Relaxed structures from a DFT study of an N vacancy near the interface of Al2SiO5 on GaN(0001)

They can include metastable forms and reference structures, such as a clean host or a free molecule. Learned potentials proposed many of the starting structures, and made any amorphous part.

A reaction's end (Al30Ga75H5N74O76Si15, charge +2), relaxed in HSE06:
275
Lattice="11.4785 0 0 -0.4415 11.47 0 0.5053 -0.5656 23.5528" pbc="T T T"
N 3.573 0.912 0.04
N 0.451 1.654 0.075
N 2.677 3.955 0.082
N 8.046 5.542 0.095
N 10.27 7.837 0.077
N 7.217 8.585 0.068
N 0.981 10.13 0.054
N 9.366 10.86 0.099
Ga 8.444 0.714 0.506
Ga 5.371 1.48 0.492
Ga 7.549 3.721 0.548
Ga 3.616 7.52 0.524
Ga 10.665 3.005 0.631
Ga 4.486 4.505 0.573
Ga 1.393 5.287 0.604
Ga 9.855 5.988 0.595
Ga 6.669 6.809 0.633
Ga 5.835 9.822 0.566
Ga 2.8 10.546 0.595
Ga 2.228 2.187 0.678
Ga 0.574 8.322 0.657
Ga 8.918 9.068 0.725
Ga -0.348 11.369 0.723
N 8.441 0.679 2.49
N 5.376 1.434 2.482
N 7.572 3.727 2.52
N 3.596 7.551 2.531
N 5.823 9.871 2.537
N 2.271 2.184 2.608
N 10.66 2.973 2.585
N 4.487 4.489 2.552
N 1.401 5.282 2.568
N 9.799 6.025 2.562
N 6.695 6.799 2.595
N 0.539 8.325 2.606
N 8.916 9.089 2.644
N 2.733 10.608 2.573
N -0.369 11.366 2.654
Ga 5.809 3.22 3.15
Ga 6.688 0.175 3.169
Ga 3.624 0.924 3.172
Ga 0.502 1.704 3.217
Ga 8.884 2.458 3.164
Ga 2.727 3.991 3.169
Ga 11.117 4.758 3.193
Ga 8.019 5.512 3.167
Ga 4.92 6.277 3.164
Ga 1.869 7.041 3.205
Ga 10.237 7.799 3.203
Ga 7.125 8.582 3.201
Ga 4.06 9.323 3.159
Ga 0.981 10.106 3.233
Ga 9.313 10.887 3.205
N 6.68 0.168 5.146
N 3.606 0.936 5.147
N 8.892 2.449 5.131
N 5.806 3.223 5.12
N 2.719 3.979 5.138
N 11.114 4.751 5.15
N 8.015 5.511 5.134
N 4.915 6.284 5.135
N 4.045 9.337 5.142
N 0.508 1.704 5.174
N 1.855 7.036 5.163
N 10.216 7.812 5.159
N 7.117 8.588 5.165
N 0.96 10.112 5.244
N 9.311 10.882 5.158
Ga 11.497 -0.058 5.747
Ga 4.483 4.501 5.749
Ga 6.68 6.787 5.749
Ga 0.508 8.27 5.731
Ga 8.438 0.684 5.789
Ga 5.367 1.457 5.76
Ga 2.279 2.21 5.772
Ga 10.649 2.975 5.768
Ga 7.57 3.727 5.75
Ga 1.404 5.246 5.766
Ga 9.779 6.016 5.752
Ga 3.619 7.559 5.791
Ga 8.882 9.091 5.775
Ga 5.792 9.853 5.798
Ga 2.775 10.631 5.759
N 5.345 1.464 7.727
N 10.662 2.959 7.728
N 7.575 3.719 7.712
N 4.473 4.502 7.71
N 1.404 5.252 7.721
N 9.797 6.021 7.704
N 6.676 6.787 7.707
N 0.513 8.288 7.724
N 8.881 9.091 7.741
N 11.499 -0.084 7.754
N 8.447 0.673 7.752
N 2.262 2.211 7.76
N 3.61 7.569 7.758
N 5.748 9.855 7.773
N 2.726 10.647 7.814
Ga 0.924 10.096 7.925
Ga 6.664 0.18 8.341
Ga 5.803 3.255 8.346
Ga 11.119 4.743 8.331
Ga 8.018 5.519 8.289
Ga 1.863 7.017 8.348
Ga 10.2 7.804 8.322
Ga 3.607 0.988 8.388
Ga 0.492 1.699 8.377
Ga 8.904 2.461 8.37
Ga 2.729 4.008 8.379
Ga 4.928 6.264 8.37
Ga 7.098 8.569 8.351
Ga 9.293 10.856 8.424
Ga 4.001 9.32 8.494
H 1.429 10.758 9.9
N 8.055 5.535 10.216
N 6.605 0.214 10.266
N 0.539 1.676 10.342
N 8.944 2.467 10.338
N 5.809 3.257 10.296
N 11.145 4.741 10.282
N 4.949 6.202 10.334
N 1.851 7.03 10.288
N 10.252 7.82 10.271
N 7.074 8.566 10.287
N 2.73 3.998 10.359
N 9.268 10.86 10.413
N 3.966 9.239 10.498
N 0.996 10.268 10.681
Ga 2.376 2.151 10.83
Ga 9.806 6.019 10.825
Ga 0.511 8.286 10.822
Ga 5.307 1.486 10.886
Ga 7.598 3.782 10.854
Ga 1.395 5.268 10.949
Ga 6.713 6.764 10.889
Ga 5.769 9.867 10.93
Ga 8.362 0.703 10.968
Ga 10.709 2.997 10.974
Ga 4.497 4.471 11.045
Ga 8.833 9.021 10.999
Ga 11.4 0 11.105
Ga 3.634 7.372 11.06
Ga 2.61 9.886 11.724
H 8.94 8.602 12.464
O 1.175 8.621 12.567
O 6.139 10.34 12.594
O 2.309 1.978 12.702
O 7.564 3.829 12.702
O 9.803 5.666 12.659
O 6.877 6.412 12.672
O 8.347 1.093 12.825
O 5.446 1.793 12.762
O 1.158 5.514 12.84
O 11.095 0.408 12.931
O 11.183 3.171 12.864
O 4.174 4.163 12.926
O 3.537 7.068 12.858
O 3.505 10.485 13.127
Al 7.112 2.256 13.407
Al 0.666 1.785 13.534
Al 11.124 4.842 13.501
Al 8.224 5.422 13.501
Al 3.897 2.205 13.613
Al 9.509 0.229 13.904
Al 2.274 6.476 13.855
O 8.212 10.109 14.016
Si 0.667 8.861 14.118
Si 6.52 10.074 14.1
Al 6.433 7.056 14.287
O 10.588 8.823 14.284
Si 4.392 4.719 14.47
O 8.201 7.046 14.595
O 5.984 8.65 14.604
O 1.431 10.206 14.559
Si 2.948 10.835 14.59
O 3.504 0.946 14.78
O 8.895 4.488 14.842
O 5.643 5.603 14.829
Al 8.944 8.638 14.807
O 1.233 7.512 14.898
O 7.19 2.414 15.075
O 4.25 3.21 15.121
O 3.034 5.42 15.126
O 6.524 -0.298 15.165
O 0.896 1.755 15.194
O 11.255 5.303 15.257
O 9.775 0.83 15.454
O 3.643 10.321 15.993
Si 9.838 4.806 16.052
Al 0.171 6.808 16.366
O 8.721 9.259 16.37
Si 6.819 2.443 16.589
Al 5.74 -0.402 16.709
Al 1.222 1.048 16.683
Al 3.895 2.339 16.717
O 5.483 1.486 16.857
O 10.139 3.473 16.947
Al 9.581 1.295 17.049
Al 2.777 5.012 17.03
O 9.752 6.178 16.951
O 0.908 10.778 16.978
O 1.669 3.592 17.096
O 11.282 8.312 17.149
O 6.675 3.886 17.23
O 2.847 1.105 17.41
O 1.515 6.269 17.371
Al 2.753 10.746 17.538
O 7.891 1.621 17.557
O 4.064 3.859 17.689
O 3.922 6.59 17.704
O 6.74 6.782 17.725
Si 8.231 9.69 17.792
O 6.614 10.115 17.75
O 11.336 1.448 17.944
Al 11.665 3.326 17.873
Si 0.478 9.507 17.909
O 9.447 -0.291 18.201
Al 8.457 6.738 18.214
O 2.088 9.108 18.2
O 4.33 10.865 18.299
Al 2.471 7.371 18.445
Si 5.353 6.888 18.52
Al 5.601 4.073 18.59
O 8.521 8.441 18.776
O 5.006 8.303 19.249
Al 5.537 10.04 19.246
O 11.261 10.153 19.18
Al 10.797 0.122 19.283
O 8.82 5.33 19.27
Al 7.551 1.711 19.421
O 11.308 4.133 19.371
O 9.153 2.567 19.532
O 5.405 5.573 19.541
O 6.195 2.787 19.632
Si 9.704 4.119 19.761
O 7.172 0.032 19.975
O 2.069 6.968 20.028
O 10.674 0.891 20.916
O 5.381 10.001 21.095
O 1.722 -0.378 21.309
O 1.401 2.557 21.31
O 2.313 4.718 21.288
O 9.386 7.274 21.322
O 7.626 1.939 21.366
O 4.59 2.604 21.412
O 10.032 3.849 21.384
O 6.341 7.476 21.362
O 2.922 9.05 21.379
O 8.056 9.811 21.381
Al 9.406 2.139 21.55
Si 6.215 2.914 21.523
Al 0.435 4.229 21.509
O 6.67 4.456 21.503
Al 5.645 5.859 21.509
O 0.32 6.048 21.489
Si 2.381 6.349 21.48
O 4.029 6.674 21.5
O 0.218 8.652 21.472
Si 6.783 10.772 21.502
Al 4.597 8.43 21.554
Al 7.921 8.098 21.729
Al 0.818 0.987 21.774
Al 3.03 3.201 21.785
Si 1.509 9.589 21.827
Si 10.872 7.317 21.874
H 4.028 0.344 22.573
H 8.51 4.982 22.63
H 9.871 10.217 22.634
N 7.175 -0.361 23.269
N 9.443 1.917 23.442
N 6.292 2.678 23.427
N 2.301 6.516 23.372
N 11.673 4.163 23.494
N 5.454 5.703 23.535
N 4.614 8.73 23.514
